Relaxed crystal structures

MgBeSi2P4 (I-4), relaxed in HSE06:
{"group": "I-4", "cell": {"a": 5.36, "c": 10.405}, "sites": [["Mg", "2a", 0, 0, 0], ["Be", "2c", 0, 0.5, 0.25], ["Si", "2b", 0, 0, 0.5], ["Si", "2d", 0, 0.5, 0.75], ["P", "8g", 0.2282, 0.2356, 0.3654]]}
